Relaxed structures from a DFT study of interstitial H in amorphous Ga2O3

They can include metastable forms and reference structures, such as a clean host or a free molecule. Learned potentials proposed many of the starting structures, and made any amorphous part.

A periodic cell (Ga72HO108, charge -1), relaxed in HSE06:
181
Lattice="12.8044 0 0 0 12.8044 0 0 0 12.8044" pbc="T T T"
O 7.58 3.637 0.024
O 8.508 9.326 0.11
O 0.146 11.738 0.086
O 10.263 12.072 0.189
Ga 8.013 1.91 0.323
Ga 2.924 7.61 0.257
O 6.264 1.292 0.425
O 11.586 2.041 0.423
O 5.345 11.123 0.478
Ga 1.851 12.631 0.458
O 4.384 6.368 0.75
O 11.791 8.819 0.727
Ga 11.685 0.233 0.802
O 3.733 2.539 0.763
Ga 8.735 11.13 0.801
O 4.037 8.905 1.038
Ga 7.297 5.073 1.131
Ga 9.943 8.615 1.082
Ga 12.607 7.233 1.228
O 2.473 10.995 1.26
O 1.589 7.436 1.487
Ga 5.324 2.387 1.675
O 1.015 3.413 1.68
O 6.879 6.736 1.821
Ga 5.146 7.655 1.92
O 5.905 4.145 1.98
O 1.975 0.735 2.09
O 8.584 1.693 2.051
O 7.465 11.816 2.11
O 9.684 10.195 2.193
Ga 5.948 10.797 2.195
O 8.885 4.689 2.313
O 11.747 5.863 2.312
Ga 2.438 2.489 2.493
O 12.119 0.197 2.62
O 6.336 9.061 2.631
Ga 0.33 4.694 2.742
O 9.483 7.642 2.73
Ga 2.97 10.657 2.932
Ga 7.674 7.842 3.013
Ga 10.065 5.931 3.077
O 5.813 1.462 3.233
Ga 9.092 3.075 3.177
Ga 4.702 4.934 3.192
Ga 7.633 0.531 3.282
O 3.633 3.516 3.326
O 4.61 11.48 3.302
Ga 1.688 7.69 3.416
O 12.767 8.315 3.388
O 1.627 5.819 3.452
O 4.599 6.772 3.545
Ga 0.938 0.309 3.686
O 3.036 8.961 3.68
Ga 9.556 10.769 3.896
O 9.39 12.618 3.872
Ga 10.976 0.714 3.98
O 10.633 2.532 4.05
O 1.822 11.508 4.125
O 1.832 1.778 4.401
O 0.184 3.915 4.36
O 7.924 2.363 4.481
Ga 4.977 12.735 4.647
O 5.784 4.452 4.721
O 10.006 5.182 4.742
O 7.403 7.252 4.747
Ga 12.177 9.169 4.834
O 6.806 12.506 4.796
Ga 6.036 2.627 5.047
O 10.979 10.565 5.025
O 12.35 0.265 5.136
Ga 3.952 8.078 5.115
O 8.213 10.157 5.072
Ga 1.205 5.561 5.239
Ga 11.496 3.774 5.441
O 2.045 7.292 5.49
O 5.524 9.284 5.547
O 4.698 1.481 5.623
Ga 6.279 5.958 5.589
Ga 7.262 8.757 5.844
Ga 2.114 10.906 5.847
O 10.89 8.257 5.939
Ga 1.594 2.686 5.991
O 0.722 9.595 6
O 12.342 5.581 6.053
Ga 8.619 2.102 6.229
Ga 7.747 11.711 6.194
O 3.946 11.896 6.157
O 4.837 6.843 6.296
O 2.145 4.484 6.371
Ga 9.148 5.109 6.379
O 3.188 9.45 6.498
O 8.891 0.364 6.596
O 9.872 3.399 6.565
O 12.615 2.777 6.68
O 6.992 2.726 6.79
Ga 12.361 12.453 6.849
O 7.499 5.624 6.912
Ga 10.482 9.812 6.925
Ga 11.528 6.89 6.961
Ga 4.875 10.297 6.985
O 1.351 12.025 7.132
Ga 1.618 8.406 7.221
Ga 3.977 0.704 7.309
O 2.611 1.979 7.432
O 6.325 11.421 7.394
O 8.982 10.846 7.51
O 7.742 8.305 7.554
O 10.131 5.961 7.685
O 11.759 10.923 7.669
O 11.228 0.685 7.901
O 12.798 7.654 8.011
Ga 2.106 5.327 8.064
O 2.726 7.059 8.141
Ga 4.545 7.34 8.053
Ga 9.603 12.578 8.323
O 5.472 0.989 8.406
Ga 11.969 2.36 8.37
Ga 6.307 2.658 8.526
O 4.996 9.056 8.483
Ga 7.567 6.698 8.655
O 10.397 9.079 8.729
Ga 1.781 11.333 8.843
O 3.391 4.319 8.861
O 1.83 9.481 8.919
O 3.281 12.385 8.923
Ga 8.509 9.463 8.969
Ga 2.233 2.807 9.143
O 5.694 6.326 9.07
Ga 6.603 12.275 9.127
O 0.919 4.466 9.165
O 8.183 0.393 9.306
O 0.675 1.775 9.322
O 10.723 3.263 9.326
Ga 10.164 4.99 9.319
Ga 5.124 4.487 9.369
O 8.325 5.221 9.495
Ga 11.545 10.589 9.517
Ga 12.259 7.75 9.807
O 7.069 10.444 9.779
O 10.042 11.534 9.934
O 8.236 7.898 10.011
O 0.368 11.725 9.95
O 7.434 2.798 10.082
H 8.006 2.026 10.238
O 11.151 6.313 10.192
Ga 5.607 9.404 10.278
Ga 3.815 0.321 10.527
O 3.404 2.139 10.514
O 1.028 7.043 10.458
Ga 2.395 8.515 10.465
Ga 0.211 0.606 10.685
O 5.563 12.591 10.694
O 11.248 0.941 10.795
O 12.099 9.354 10.778
O 3.938 9.864 10.874
Ga 0.735 5.214 10.963
Ga 7.91 4.37 11.143
O 4.875 4.621 11.26
O 3.454 7.194 11.305
Ga 9.591 12.726 11.3
Ga 10.78 2.682 11.427
O 12.322 3.785 11.467
O 9.791 4.393 11.522
O 6.071 8.147 11.566
O 9.135 1.688 11.749
Ga 5.178 6.443 11.822
Ga 7.938 7.774 11.849
Ga 3.58 3.433 11.94
O 1.933 4.191 11.99
Ga 10.76 5.894 11.994
O 3.115 12.232 11.964
O 7.143 5.939 12.073
O 1.785 9.216 12.139
O 1.149 1.258 12.157
O 7.961 12.071 12.169
Ga 0.089 9.921 12.414
Ga 6.208 12.447 12.384
O 12.464 6.097 12.588
Ga 3.648 10.436 12.644
Ga 0.494 2.918 12.764
O 9.587 7.068 12.758
